Relaxed surfaces of LiGaGe2Si5As2 (P1)

Miller indices refer to the conventional cell with roughly a = 6.7 Å, b = 6.7 Å, c = 18.1 Å, alpha = 89.7°, beta = 89.9°, gamma = 60.0°. A slab's termination, or an adsorbate's site, needn't be the most stable one. Unless it was free, the lattice is the bulk crystal's, which may come from another functional.

A (001) slab (6 As, 3 Ga, 6 Ge, 3 Li and 15 Si atoms), relaxed in r2SCAN+rVV10 with the first 12 atoms held:
33
Lattice="6.6817 0 0 3.3395 5.7855 0 0 0 29.5642" pbc="T T F"
Ge 7.601 1.898 12.027
Si 4.252 3.817 12.044
Si 7.597 5.756 11.99
Si 3.169 1.887 12.829
Si 6.471 3.854 12.793
Si 9.811 5.73 12.792
Si 3.136 1.857 15.186
Ge 6.472 3.871 15.182
Ge 9.836 5.753 15.181
Ge 5.346 1.912 16.026
Ge 8.731 3.782 16.025
Si 5.364 5.782 16.024
Li 6.466 3.776 7.149
Li 9.886 5.762 7.148
Li 3.11 1.934 7.158
As 5.323 1.823 8.546
As 8.677 3.911 8.546
As 5.459 5.738 8.558
Ga 7.604 1.899 9.616
Si 7.6 5.756 9.609
Ga 4.255 3.816 9.659
Si 5.379 1.922 18.423
Si 8.721 3.805 18.423
Si 5.341 5.761 18.384
Si 7.596 1.897 19.182
Si 4.256 3.835 19.178
Ge 7.589 5.756 19.182
Si 7.596 1.898 21.544
Si 4.257 3.834 21.541
Ga 7.594 5.757 21.659
As 3.092 1.993 22.511
As 6.431 3.738 22.516
As 9.925 5.757 22.518
